Relaxed structures from a DFT study of these cases:
- a single Cu adatom on Ir(111)
- a 2-atom Cu cluster on Ir(111)
- a 3-atom Cu cluster on Ir(111)
- a 4-atom Cu cluster on Ir(111)
- a 5-atom Cu cluster on Ir(111)
- a 6-atom Cu cluster on Ir(111)

They can include metastable forms and reference structures, such as a clean host or a free molecule. Learned potentials proposed many of the starting structures, and made any amorphous part.

A slab (Cu2Ir64), relaxed in PBEsol with the first 32 atoms held:
66
Lattice="10.834 0 0 5.417 9.3825 0 0 0 25.0764" pbc="T T F"
Ir 1.355 0.782 1.998
Ir 4.063 0.782 1.998
Ir 6.772 0.782 1.998
Ir 9.48 0.782 1.998
Ir 2.708 3.127 1.998
Ir 5.417 3.127 1.998
Ir 8.125 3.127 1.998
Ir 10.834 3.127 1.998
Ir 4.063 5.473 1.998
Ir 6.772 5.473 1.998
Ir 9.48 5.473 1.998
Ir 12.188 5.473 1.998
Ir 5.417 7.819 1.998
Ir 8.125 7.819 1.998
Ir 10.834 7.819 1.998
Ir 13.542 7.819 1.998
Ir 2.708 1.564 4.21
Ir 5.417 1.564 4.21
Ir 8.125 1.564 4.21
Ir 10.834 1.564 4.21
Ir 4.063 3.909 4.21
Ir 6.772 3.909 4.21
Ir 9.48 3.909 4.21
Ir 12.189 3.909 4.21
Ir 5.417 6.255 4.21
Ir 8.125 6.255 4.21
Ir 10.834 6.255 4.21
Ir 13.542 6.255 4.21
Ir 6.772 8.601 4.21
Ir 9.48 8.601 4.21
Ir 12.188 8.601 4.21
Ir 14.897 8.601 4.21
Ir 2.708 0 6.384
Ir 5.42 0.002 6.387
Ir 8.125 0.003 6.392
Ir 10.831 0.001 6.387
Ir 4.064 2.346 6.388
Ir 6.773 2.344 6.391
Ir 9.477 2.344 6.392
Ir 12.186 2.346 6.388
Ir 2.708 4.691 6.387
Ir 5.417 4.689 6.388
Ir 8.125 4.686 6.389
Ir 10.833 4.689 6.388
Ir 6.771 7.037 6.384
Ir 9.479 7.037 6.384
Ir 12.189 7.038 6.388
Ir 14.895 7.038 6.388
Ir 1.356 0.78 8.553
Ir 4.061 0.78 8.553
Ir 6.749 0.769 8.575
Ir 9.502 0.769 8.574
Ir 2.708 3.127 8.555
Ir 5.406 3.133 8.558
Ir 10.843 3.133 8.559
Ir 8.125 3.153 8.577
Ir 4.062 5.473 8.555
Ir 6.771 5.476 8.553
Ir 9.479 5.475 8.553
Ir 12.188 5.473 8.555
Ir 5.419 7.817 8.553
Ir 8.126 7.819 8.554
Ir 10.832 7.818 8.553
Ir 13.542 7.808 8.56
Cu 8.127 1.561 10.519
Cu 8.107 1.673 12.736

A slab (Cu3Ir64), relaxed in r2SCAN+rVV10 with the first 32 atoms held:
67
Lattice="10.8442 0 0 5.4221 9.3913 0 0 0 25.1" pbc="T T F"
Ir 1.356 0.783 2
Ir 4.067 0.783 2
Ir 6.778 0.783 2
Ir 9.489 0.783 2
Ir 2.711 3.13 2
Ir 5.422 3.13 2
Ir 8.133 3.13 2
Ir 10.844 3.13 2
Ir 4.067 5.478 2
Ir 6.778 5.478 2
Ir 9.489 5.478 2
Ir 12.2 5.478 2
Ir 5.422 7.826 2
Ir 8.133 7.826 2
Ir 10.844 7.826 2
Ir 13.555 7.826 2
Ir 2.711 1.565 4.214
Ir 5.422 1.565 4.214
Ir 8.133 1.565 4.214
Ir 10.844 1.565 4.214
Ir 4.067 3.913 4.214
Ir 6.778 3.913 4.214
Ir 9.489 3.913 4.214
Ir 12.2 3.913 4.214
Ir 5.422 6.261 4.214
Ir 8.133 6.261 4.214
Ir 10.844 6.261 4.214
Ir 13.555 6.261 4.214
Ir 6.778 8.609 4.214
Ir 9.489 8.609 4.214
Ir 12.2 8.609 4.214
Ir 14.911 8.609 4.214
Ir 0.009 0 6.406
Ir 5.411 0 6.406
Ir 8.132 0.001 6.391
Ir 1.358 2.338 6.406
Ir 4.061 2.338 6.406
Ir 6.775 2.346 6.394
Ir 9.489 2.346 6.395
Ir 2.71 4.694 6.388
Ir 5.423 4.694 6.391
Ir 8.132 4.697 6.395
Ir 10.841 4.694 6.391
Ir 4.067 7.044 6.388
Ir 12.197 7.043 6.388
Ir 6.782 7.051 6.406
Ir 9.482 7.05 6.406
Ir 8.131 9.39 6.404
Ir 1.301 0.815 8.585
Ir 4.122 0.815 8.585
Ir 6.797 0.783 8.57
Ir 9.471 0.784 8.57
Ir 5.433 3.147 8.569
Ir 8.134 3.131 8.567
Ir 10.835 3.147 8.57
Ir 2.712 3.158 8.596
Ir 4.067 5.479 8.563
Ir 6.77 5.462 8.57
Ir 9.498 5.462 8.57
Ir 12.202 5.48 8.563
Ir 5.399 7.813 8.597
Ir 8.134 7.763 8.585
Ir 10.868 7.813 8.596
Ir 13.556 7.826 8.563
Cu 2.712 1.457 10.553
Cu 6.873 8.664 10.554
Cu 9.395 8.664 10.553

A slab (Cu3Ir64), relaxed in r2SCAN+rVV10 with the first 32 atoms held:
67
Lattice="10.8442 0 0 5.4221 9.3913 0 0 0 25.1" pbc="T T F"
Ir 1.356 0.783 2
Ir 4.067 0.783 2
Ir 6.778 0.783 2
Ir 9.489 0.783 2
Ir 2.711 3.13 2
Ir 5.422 3.13 2
Ir 8.133 3.13 2
Ir 10.844 3.13 2
Ir 4.067 5.478 2
Ir 6.778 5.478 2
Ir 9.489 5.478 2
Ir 12.2 5.478 2
Ir 5.422 7.826 2
Ir 8.133 7.826 2
Ir 10.844 7.826 2
Ir 13.555 7.826 2
Ir 2.711 1.565 4.214
Ir 5.422 1.565 4.214
Ir 8.133 1.565 4.214
Ir 10.844 1.565 4.214
Ir 4.067 3.913 4.214
Ir 6.778 3.913 4.214
Ir 9.489 3.913 4.214
Ir 12.2 3.913 4.214
Ir 5.422 6.261 4.214
Ir 8.133 6.261 4.214
Ir 10.844 6.261 4.214
Ir 13.555 6.261 4.214
Ir 6.778 8.609 4.214
Ir 9.489 8.609 4.214
Ir 12.2 8.609 4.214
Ir 14.911 8.609 4.214
Ir 0.001 0.001 6.391
Ir 2.712 0.004 6.396
Ir 5.423 0.001 6.391
Ir 8.134 0.003 6.39
Ir 6.78 2.35 6.391
Ir 9.489 2.35 6.391
Ir 4.067 2.354 6.399
Ir 12.202 2.355 6.4
Ir 2.712 4.697 6.394
Ir 5.419 4.694 6.403
Ir 8.134 4.698 6.395
Ir 10.849 4.694 6.404
Ir 4.067 7.039 6.394
Ir 6.779 7.041 6.393
Ir 9.49 7.041 6.393
Ir 12.201 7.04 6.394
Ir 1.348 0.769 8.569
Ir 4.077 0.768 8.569
Ir 6.78 0.785 8.564
Ir 9.491 0.786 8.564
Ir 2.713 3.087 8.562
Ir 5.437 3.129 8.599
Ir 8.134 3.13 8.565
Ir 10.833 3.129 8.6
Ir 4.082 5.509 8.585
Ir 6.787 5.483 8.574
Ir 9.482 5.483 8.574
Ir 12.186 5.509 8.584
Ir 5.422 7.83 8.563
Ir 8.134 7.827 8.566
Ir 10.847 7.831 8.563
Ir 13.557 7.832 8.562
Cu 3.98 3.895 10.569
Cu 12.292 3.894 10.569
Cu 2.713 4.06 12.493

A slab (Cu3Ir64), relaxed in r2SCAN+rVV10 with the first 32 atoms held:
67
Lattice="10.8442 0 0 5.4221 9.3913 0 0 0 25.1" pbc="T T F"
Ir 1.356 0.783 2
Ir 4.067 0.783 2
Ir 6.778 0.783 2
Ir 9.489 0.783 2
Ir 2.711 3.13 2
Ir 5.422 3.13 2
Ir 8.133 3.13 2
Ir 10.844 3.13 2
Ir 4.067 5.478 2
Ir 6.778 5.478 2
Ir 9.489 5.478 2
Ir 12.2 5.478 2
Ir 5.422 7.826 2
Ir 8.133 7.826 2
Ir 10.844 7.826 2
Ir 13.555 7.826 2
Ir 2.711 1.565 4.214
Ir 5.422 1.565 4.214
Ir 8.133 1.565 4.214
Ir 10.844 1.565 4.214
Ir 4.067 3.913 4.214
Ir 6.778 3.913 4.214
Ir 9.489 3.913 4.214
Ir 12.2 3.913 4.214
Ir 5.422 6.261 4.214
Ir 8.133 6.261 4.214
Ir 10.844 6.261 4.214
Ir 13.555 6.261 4.214
Ir 6.778 8.609 4.214
Ir 9.489 8.609 4.214
Ir 12.2 8.609 4.214
Ir 14.911 8.609 4.214
Ir 0.003 0.001 6.393
Ir 5.421 0 6.39
Ir 8.134 0 6.391
Ir 4.066 2.347 6.391
Ir 6.776 2.347 6.39
Ir 9.492 2.35 6.392
Ir 12.199 2.352 6.403
Ir 5.422 4.696 6.391
Ir 8.137 4.697 6.392
Ir 10.842 4.695 6.396
Ir 13.549 4.694 6.4
Ir 6.78 7.045 6.393
Ir 9.492 7.04 6.403
Ir 12.195 7.038 6.4
Ir 14.908 7.042 6.396
Ir 8.131 9.39 6.396
Ir 1.355 0.774 8.574
Ir 4.068 0.784 8.565
Ir 6.777 0.781 8.564
Ir 9.486 0.783 8.563
Ir 2.722 3.116 8.597
Ir 5.421 3.13 8.564
Ir 8.131 3.129 8.563
Ir 10.828 3.104 8.587
Ir 4.084 5.479 8.569
Ir 6.776 5.475 8.563
Ir 9.457 5.478 8.587
Ir 12.237 5.499 8.563
Ir 5.422 7.826 8.566
Ir 8.126 7.83 8.574
Ir 10.837 7.843 8.597
Ir 13.565 7.841 8.57
Cu 12.177 4.006 10.568
Cu 10.916 6.197 10.568
Cu 11.874 5.291 12.464

A slab (Cu3Ir64), relaxed in RPBE with the first 32 atoms held:
67
Lattice="10.9924 0 0 5.4962 9.5197 0 0 0 25.4431" pbc="T T F"
Ir 1.375 0.794 2.027
Ir 4.122 0.794 2.027
Ir 6.871 0.794 2.027
Ir 9.619 0.794 2.027
Ir 2.748 3.173 2.027
Ir 5.496 3.173 2.027
Ir 8.244 3.173 2.027
Ir 10.992 3.173 2.027
Ir 4.122 5.553 2.027
Ir 6.871 5.553 2.027
Ir 9.619 5.553 2.027
Ir 12.367 5.553 2.027
Ir 5.496 7.933 2.027
Ir 8.244 7.933 2.027
Ir 10.992 7.933 2.027
Ir 13.74 7.933 2.027
Ir 2.748 1.586 4.272
Ir 5.496 1.586 4.272
Ir 8.244 1.586 4.272
Ir 10.992 1.586 4.272
Ir 4.122 3.966 4.272
Ir 6.871 3.966 4.272
Ir 9.619 3.966 4.272
Ir 12.367 3.966 4.272
Ir 5.496 6.347 4.272
Ir 8.244 6.347 4.272
Ir 10.992 6.347 4.272
Ir 13.74 6.347 4.272
Ir 6.871 8.727 4.272
Ir 9.619 8.727 4.272
Ir 12.367 8.727 4.272
Ir 15.115 8.727 4.272
Ir 0.013 0.002 6.492
Ir 2.749 0 6.489
Ir 5.485 0.002 6.492
Ir 8.245 0.002 6.475
Ir 1.379 2.369 6.492
Ir 4.118 2.369 6.492
Ir 6.869 2.379 6.478
Ir 9.621 2.379 6.478
Ir 2.749 4.757 6.473
Ir 5.498 4.759 6.475
Ir 8.245 4.762 6.478
Ir 10.992 4.759 6.475
Ir 4.125 7.141 6.473
Ir 6.878 7.15 6.492
Ir 12.364 7.142 6.473
Ir 9.611 7.15 6.492
Ir 1.317 0.826 8.704
Ir 4.179 0.826 8.704
Ir 6.891 0.795 8.682
Ir 9.597 0.795 8.682
Ir 2.748 3.203 8.708
Ir 5.508 3.191 8.682
Ir 8.244 3.173 8.679
Ir 10.98 3.19 8.682
Ir 6.86 5.534 8.682
Ir 9.627 5.534 8.682
Ir 4.12 5.553 8.675
Ir 12.367 5.553 8.675
Ir 5.47 7.918 8.707
Ir 8.244 7.867 8.703
Ir 11.018 7.918 8.708
Ir 13.74 7.931 8.675
Cu 2.747 1.489 10.728
Cu 6.953 8.774 10.728
Cu 9.534 8.774 10.729

A slab (Cu3Ir64), relaxed in PBEsol with the first 32 atoms held:
67
Lattice="10.834 0 0 5.417 9.3825 0 0 0 25.0764" pbc="T T F"
Ir 1.355 0.782 1.998
Ir 4.063 0.782 1.998
Ir 6.772 0.782 1.998
Ir 9.48 0.782 1.998
Ir 2.708 3.127 1.998
Ir 5.417 3.127 1.998
Ir 8.125 3.127 1.998
Ir 10.834 3.127 1.998
Ir 4.063 5.473 1.998
Ir 6.772 5.473 1.998
Ir 9.48 5.473 1.998
Ir 12.188 5.473 1.998
Ir 5.417 7.819 1.998
Ir 8.125 7.819 1.998
Ir 10.834 7.819 1.998
Ir 13.542 7.819 1.998
Ir 2.708 1.564 4.21
Ir 5.417 1.564 4.21
Ir 8.125 1.564 4.21
Ir 10.834 1.564 4.21
Ir 4.063 3.909 4.21
Ir 6.772 3.909 4.21
Ir 9.48 3.909 4.21
Ir 12.189 3.909 4.21
Ir 5.417 6.255 4.21
Ir 8.125 6.255 4.21
Ir 10.834 6.255 4.21
Ir 13.542 6.255 4.21
Ir 6.772 8.601 4.21
Ir 9.48 8.601 4.21
Ir 12.188 8.601 4.21
Ir 14.897 8.601 4.21
Ir 0.009 0 6.402
Ir 5.405 0 6.402
Ir 8.124 0.001 6.387
Ir 1.357 2.336 6.402
Ir 4.057 2.336 6.401
Ir 6.768 2.344 6.39
Ir 9.48 2.344 6.39
Ir 2.707 4.689 6.384
Ir 5.417 4.69 6.386
Ir 8.124 4.692 6.39
Ir 10.831 4.689 6.386
Ir 4.063 7.037 6.384
Ir 6.775 7.045 6.402
Ir 9.473 7.044 6.402
Ir 12.186 7.037 6.384
Ir 8.124 9.381 6.4
Ir 1.3 0.814 8.575
Ir 4.118 0.814 8.574
Ir 6.791 0.783 8.559
Ir 9.462 0.783 8.56
Ir 5.428 3.144 8.559
Ir 8.126 3.128 8.556
Ir 10.825 3.144 8.56
Ir 2.709 3.155 8.586
Ir 4.063 5.474 8.552
Ir 6.763 5.457 8.559
Ir 9.489 5.456 8.56
Ir 12.191 5.474 8.553
Ir 5.394 7.806 8.587
Ir 8.126 7.756 8.575
Ir 10.858 7.806 8.586
Ir 13.544 7.819 8.553
Cu 2.709 1.455 10.541
Cu 6.866 8.656 10.542
Cu 9.386 8.656 10.541

A slab (Cu3Ir64), relaxed in RPBE with the first 32 atoms held:
67
Lattice="10.9924 0 0 5.4962 9.5197 0 0 0 25.4431" pbc="T T F"
Ir 1.375 0.794 2.027
Ir 4.122 0.794 2.027
Ir 6.871 0.794 2.027
Ir 9.619 0.794 2.027
Ir 2.748 3.173 2.027
Ir 5.496 3.173 2.027
Ir 8.244 3.173 2.027
Ir 10.992 3.173 2.027
Ir 4.122 5.553 2.027
Ir 6.871 5.553 2.027
Ir 9.619 5.553 2.027
Ir 12.367 5.553 2.027
Ir 5.496 7.933 2.027
Ir 8.244 7.933 2.027
Ir 10.992 7.933 2.027
Ir 13.74 7.933 2.027
Ir 2.748 1.586 4.272
Ir 5.496 1.586 4.272
Ir 8.244 1.586 4.272
Ir 10.992 1.586 4.272
Ir 4.122 3.966 4.272
Ir 6.871 3.966 4.272
Ir 9.619 3.966 4.272
Ir 12.367 3.966 4.272
Ir 5.496 6.347 4.272
Ir 8.244 6.347 4.272
Ir 10.992 6.347 4.272
Ir 13.74 6.347 4.272
Ir 6.871 8.727 4.272
Ir 9.619 8.727 4.272
Ir 12.367 8.727 4.272
Ir 15.115 8.727 4.272
Ir 0.001 0.001 6.474
Ir 2.748 0.003 6.479
Ir 5.496 0.001 6.474
Ir 8.245 0.003 6.473
Ir 1.377 2.388 6.486
Ir 4.119 2.388 6.486
Ir 6.87 2.382 6.476
Ir 9.619 2.382 6.476
Ir 2.748 4.761 6.478
Ir 5.493 4.758 6.486
Ir 8.245 4.761 6.479
Ir 10.997 4.758 6.485
Ir 4.122 7.133 6.479
Ir 6.87 7.137 6.476
Ir 9.619 7.137 6.476
Ir 12.367 7.133 6.479
Ir 1.366 0.777 8.681
Ir 4.131 0.777 8.681
Ir 6.87 0.795 8.676
Ir 9.618 0.795 8.676
Ir 2.748 3.131 8.683
Ir 5.509 3.172 8.714
Ir 8.245 3.172 8.678
Ir 10.98 3.172 8.713
Ir 4.139 5.581 8.697
Ir 6.879 5.558 8.686
Ir 9.61 5.558 8.685
Ir 12.351 5.582 8.697
Ir 5.495 7.937 8.676
Ir 8.245 7.934 8.679
Ir 10.994 7.937 8.676
Ir 13.741 7.938 8.674
Cu 4.038 3.952 10.754
Cu 12.451 3.952 10.754
Cu 2.748 4.139 12.746

A slab (Cu3Ir64), relaxed in PBEsol with the first 32 atoms held:
67
Lattice="10.834 0 0 5.417 9.3825 0 0 0 25.0764" pbc="T T F"
Ir 1.355 0.782 1.998
Ir 4.063 0.782 1.998
Ir 6.772 0.782 1.998
Ir 9.48 0.782 1.998
Ir 2.708 3.127 1.998
Ir 5.417 3.127 1.998
Ir 8.125 3.127 1.998
Ir 10.834 3.127 1.998
Ir 4.063 5.473 1.998
Ir 6.772 5.473 1.998
Ir 9.48 5.473 1.998
Ir 12.188 5.473 1.998
Ir 5.417 7.819 1.998
Ir 8.125 7.819 1.998
Ir 10.834 7.819 1.998
Ir 13.542 7.819 1.998
Ir 2.708 1.564 4.21
Ir 5.417 1.564 4.21
Ir 8.125 1.564 4.21
Ir 10.834 1.564 4.21
Ir 4.063 3.909 4.21
Ir 6.772 3.909 4.21
Ir 9.48 3.909 4.21
Ir 12.189 3.909 4.21
Ir 5.417 6.255 4.21
Ir 8.125 6.255 4.21
Ir 10.834 6.255 4.21
Ir 13.542 6.255 4.21
Ir 6.772 8.601 4.21
Ir 9.48 8.601 4.21
Ir 12.188 8.601 4.21
Ir 14.897 8.601 4.21
Ir 0.001 0.001 6.386
Ir 2.71 0.003 6.392
Ir 5.418 0.001 6.386
Ir 8.127 0.003 6.385
Ir 6.773 2.348 6.386
Ir 9.48 2.348 6.386
Ir 4.063 2.352 6.395
Ir 12.19 2.352 6.395
Ir 2.71 4.693 6.39
Ir 5.414 4.69 6.399
Ir 8.127 4.694 6.39
Ir 10.839 4.689 6.399
Ir 4.064 7.033 6.389
Ir 6.773 7.035 6.389
Ir 9.481 7.035 6.388
Ir 12.19 7.033 6.39
Ir 1.347 0.768 8.559
Ir 4.073 0.767 8.559
Ir 6.774 0.784 8.554
Ir 9.482 0.785 8.554
Ir 2.711 3.084 8.551
Ir 5.432 3.126 8.589
Ir 8.127 3.127 8.555
Ir 10.823 3.126 8.59
Ir 4.078 5.504 8.574
Ir 6.78 5.478 8.563
Ir 9.473 5.478 8.563
Ir 12.174 5.504 8.574
Ir 5.417 7.823 8.553
Ir 8.127 7.82 8.556
Ir 10.837 7.824 8.553
Ir 13.544 7.824 8.552
Cu 3.976 3.891 10.557
Cu 12.281 3.89 10.557
Cu 2.711 4.056 12.479

A slab (Cu4Ir64), relaxed in r2SCAN+rVV10 with the first 32 atoms held:
68
Lattice="10.8442 0 0 5.4221 9.3913 0 0 0 25.1" pbc="T T F"
Ir 1.356 0.783 2
Ir 4.067 0.783 2
Ir 6.778 0.783 2
Ir 9.489 0.783 2
Ir 2.711 3.13 2
Ir 5.422 3.13 2
Ir 8.133 3.13 2
Ir 10.844 3.13 2
Ir 4.067 5.478 2
Ir 6.778 5.478 2
Ir 9.489 5.478 2
Ir 12.2 5.478 2
Ir 5.422 7.826 2
Ir 8.133 7.826 2
Ir 10.844 7.826 2
Ir 13.555 7.826 2
Ir 2.711 1.565 4.214
Ir 5.422 1.565 4.214
Ir 8.133 1.565 4.214
Ir 10.844 1.565 4.214
Ir 4.067 3.913 4.214
Ir 6.778 3.913 4.214
Ir 9.489 3.913 4.214
Ir 12.2 3.913 4.214
Ir 5.422 6.261 4.214
Ir 8.133 6.261 4.214
Ir 10.844 6.261 4.214
Ir 13.555 6.261 4.214
Ir 6.778 8.609 4.214
Ir 9.489 8.609 4.214
Ir 12.2 8.609 4.214
Ir 14.911 8.609 4.214
Ir -0.001 0 6.397
Ir 4.067 2.348 6.387
Ir 6.779 2.345 6.391
Ir 9.488 2.347 6.397
Ir 12.197 2.346 6.391
Ir 2.711 4.696 6.387
Ir 5.427 4.698 6.393
Ir 8.135 4.7 6.399
Ir 10.841 4.705 6.41
Ir 6.783 7.043 6.399
Ir 9.491 7.045 6.411
Ir 12.195 7.045 6.406
Ir 14.909 7.046 6.391
Ir 8.14 9.383 6.411
Ir 10.843 9.386 6.407
Ir 13.549 9.388 6.407
Ir 10.857 7.833 8.548
Ir 1.345 0.798 8.571
Ir 4.052 0.816 8.598
Ir 6.793 0.816 8.596
Ir 9.495 0.786 8.575
Ir 2.714 3.132 8.562
Ir 5.421 3.132 8.562
Ir 8.126 3.119 8.568
Ir 10.852 3.114 8.571
Ir 9.495 5.411 8.594
Ir 12.222 5.449 8.598
Ir 4.067 5.477 8.562
Ir 6.76 5.468 8.598
Ir 5.408 7.825 8.568
Ir 13.592 7.823 8.596
Ir 8.078 7.865 8.595
Cu 8.244 6.324 10.557
Cu 10.784 6.361 10.586
Cu 9.545 8.506 10.586
Cu 12.082 8.541 10.568

A slab (Cu4Ir64), relaxed in r2SCAN+rVV10 with the first 32 atoms held:
68
Lattice="10.8442 0 0 5.4221 9.3913 0 0 0 25.1" pbc="T T F"
Ir 1.356 0.783 2
Ir 4.067 0.783 2
Ir 6.778 0.783 2
Ir 9.489 0.783 2
Ir 2.711 3.13 2
Ir 5.422 3.13 2
Ir 8.133 3.13 2
Ir 10.844 3.13 2
Ir 4.067 5.478 2
Ir 6.778 5.478 2
Ir 9.489 5.478 2
Ir 12.2 5.478 2
Ir 5.422 7.826 2
Ir 8.133 7.826 2
Ir 10.844 7.826 2
Ir 13.555 7.826 2
Ir 2.711 1.565 4.214
Ir 5.422 1.565 4.214
Ir 8.133 1.565 4.214
Ir 10.844 1.565 4.214
Ir 4.067 3.913 4.214
Ir 6.778 3.913 4.214
Ir 9.489 3.913 4.214
Ir 12.2 3.913 4.214
Ir 5.422 6.261 4.214
Ir 8.133 6.261 4.214
Ir 10.844 6.261 4.214
Ir 13.555 6.261 4.214
Ir 6.778 8.609 4.214
Ir 9.489 8.609 4.214
Ir 12.2 8.609 4.214
Ir 14.911 8.609 4.214
Ir 2.709 0.004 6.402
Ir 5.421 -0.001 6.395
Ir 8.132 -0.001 6.396
Ir 10.844 0.005 6.402
Ir 1.354 2.347 6.401
Ir 4.06 2.345 6.401
Ir 6.776 2.347 6.393
Ir 9.493 2.345 6.402
Ir 5.419 4.694 6.394
Ir 8.134 4.693 6.395
Ir 10.847 4.692 6.402
Ir 13.549 4.691 6.401
Ir 4.065 7.043 6.393
Ir 6.776 7.045 6.395
Ir 9.487 7.042 6.393
Ir 12.198 7.043 6.395
Ir 1.356 0.726 8.573
Ir 4.078 0.777 8.603
Ir 6.779 0.783 8.567
Ir 9.479 0.777 8.604
Ir 5.437 3.132 8.57
Ir 8.119 3.131 8.57
Ir 2.759 3.158 8.573
Ir 10.796 3.159 8.573
Ir 4.075 5.49 8.57
Ir 6.778 5.478 8.566
Ir 9.481 5.491 8.57
Ir 12.201 5.491 8.603
Ir 5.416 7.813 8.57
Ir 8.14 7.813 8.57
Ir 10.845 7.827 8.567
Ir 13.556 7.827 8.567
Cu 2.63 1.612 10.582
Cu 10.925 1.612 10.582
Cu 12.2 3.82 10.582
Cu 1.356 2.348 12.43

A slab (Cu4Ir64), relaxed in RPBE with the first 32 atoms held:
68
Lattice="10.9924 0 0 5.4962 9.5197 0 0 0 25.4431" pbc="T T F"
Ir 1.375 0.794 2.027
Ir 4.122 0.794 2.027
Ir 6.871 0.794 2.027
Ir 9.619 0.794 2.027
Ir 2.748 3.173 2.027
Ir 5.496 3.173 2.027
Ir 8.244 3.173 2.027
Ir 10.992 3.173 2.027
Ir 4.122 5.553 2.027
Ir 6.871 5.553 2.027
Ir 9.619 5.553 2.027
Ir 12.367 5.553 2.027
Ir 5.496 7.933 2.027
Ir 8.244 7.933 2.027
Ir 10.992 7.933 2.027
Ir 13.74 7.933 2.027
Ir 2.748 1.586 4.272
Ir 5.496 1.586 4.272
Ir 8.244 1.586 4.272
Ir 10.992 1.586 4.272
Ir 4.122 3.966 4.272
Ir 6.871 3.966 4.272
Ir 9.619 3.966 4.272
Ir 12.367 3.966 4.272
Ir 5.496 6.347 4.272
Ir 8.244 6.347 4.272
Ir 10.992 6.347 4.272
Ir 13.74 6.347 4.272
Ir 6.871 8.727 4.272
Ir 9.619 8.727 4.272
Ir 12.367 8.727 4.272
Ir 15.115 8.727 4.272
Ir 0 0 6.479
Ir 4.122 2.378 6.47
Ir 6.872 2.376 6.475
Ir 9.618 2.38 6.479
Ir 12.364 2.378 6.474
Ir 5.502 4.763 6.475
Ir 8.248 4.766 6.485
Ir 10.987 4.771 6.495
Ir 13.739 4.761 6.47
Ir 6.877 7.14 6.485
Ir 9.623 7.143 6.501
Ir 12.36 7.142 6.493
Ir 15.112 7.143 6.475
Ir 8.251 9.509 6.496
Ir 10.991 9.513 6.493
Ir 13.735 9.517 6.488
Ir 1.363 0.809 8.682
Ir 4.106 0.83 8.708
Ir 6.889 0.83 8.707
Ir 9.627 0.798 8.686
Ir 2.75 3.175 8.673
Ir 5.494 3.174 8.672
Ir 8.237 3.161 8.68
Ir 11.001 3.155 8.682
Ir 6.85 5.541 8.707
Ir 9.624 5.485 8.712
Ir 12.39 5.521 8.707
Ir 4.121 5.551 8.672
Ir 5.482 7.933 8.68
Ir 11.009 7.943 8.674
Ir 13.781 7.931 8.707
Ir 8.188 7.972 8.713
Cu 8.336 6.399 10.731
Cu 12.269 8.67 10.744
Cu 10.938 6.435 10.763
Cu 9.668 8.635 10.764

A slab (Cu4Ir64), relaxed in PBEsol with the first 32 atoms held:
68
Lattice="10.834 0 0 5.417 9.3825 0 0 0 25.0764" pbc="T T F"
Ir 1.355 0.782 1.998
Ir 4.063 0.782 1.998
Ir 6.772 0.782 1.998
Ir 9.48 0.782 1.998
Ir 2.708 3.127 1.998
Ir 5.417 3.127 1.998
Ir 8.125 3.127 1.998
Ir 10.834 3.127 1.998
Ir 4.063 5.473 1.998
Ir 6.772 5.473 1.998
Ir 9.48 5.473 1.998
Ir 12.188 5.473 1.998
Ir 5.417 7.819 1.998
Ir 8.125 7.819 1.998
Ir 10.834 7.819 1.998
Ir 13.542 7.819 1.998
Ir 2.708 1.564 4.21
Ir 5.417 1.564 4.21
Ir 8.125 1.564 4.21
Ir 10.834 1.564 4.21
Ir 4.063 3.909 4.21
Ir 6.772 3.909 4.21
Ir 9.48 3.909 4.21
Ir 12.189 3.909 4.21
Ir 5.417 6.255 4.21
Ir 8.125 6.255 4.21
Ir 10.834 6.255 4.21
Ir 13.542 6.255 4.21
Ir 6.772 8.601 4.21
Ir 9.48 8.601 4.21
Ir 12.188 8.601 4.21
Ir 14.897 8.601 4.21
Ir -0.001 0 6.392
Ir 4.063 2.345 6.382
Ir 6.773 2.343 6.386
Ir 9.479 2.345 6.392
Ir 12.186 2.344 6.386
Ir 2.708 4.691 6.382
Ir 5.422 4.694 6.388
Ir 8.128 4.696 6.394
Ir 10.831 4.701 6.406
Ir 6.776 7.036 6.394
Ir 9.482 7.038 6.407
Ir 12.183 7.038 6.402
Ir 14.895 7.04 6.386
Ir 8.132 9.375 6.406
Ir 10.833 9.378 6.402
Ir 13.536 9.379 6.402
Ir 10.847 7.826 8.538
Ir 1.344 0.797 8.561
Ir 4.048 0.816 8.587
Ir 6.787 0.816 8.586
Ir 9.486 0.786 8.565
Ir 2.711 3.129 8.552
Ir 5.416 3.129 8.552
Ir 8.118 3.116 8.558
Ir 10.842 3.111 8.561
Ir 9.486 5.406 8.584
Ir 12.21 5.443 8.587
Ir 4.063 5.472 8.552
Ir 6.754 5.463 8.588
Ir 5.403 7.818 8.558
Ir 13.58 7.816 8.586
Ir 8.071 7.858 8.584
Cu 8.236 6.318 10.545
Cu 10.774 6.355 10.574
Cu 9.536 8.498 10.574
Cu 12.071 8.533 10.556
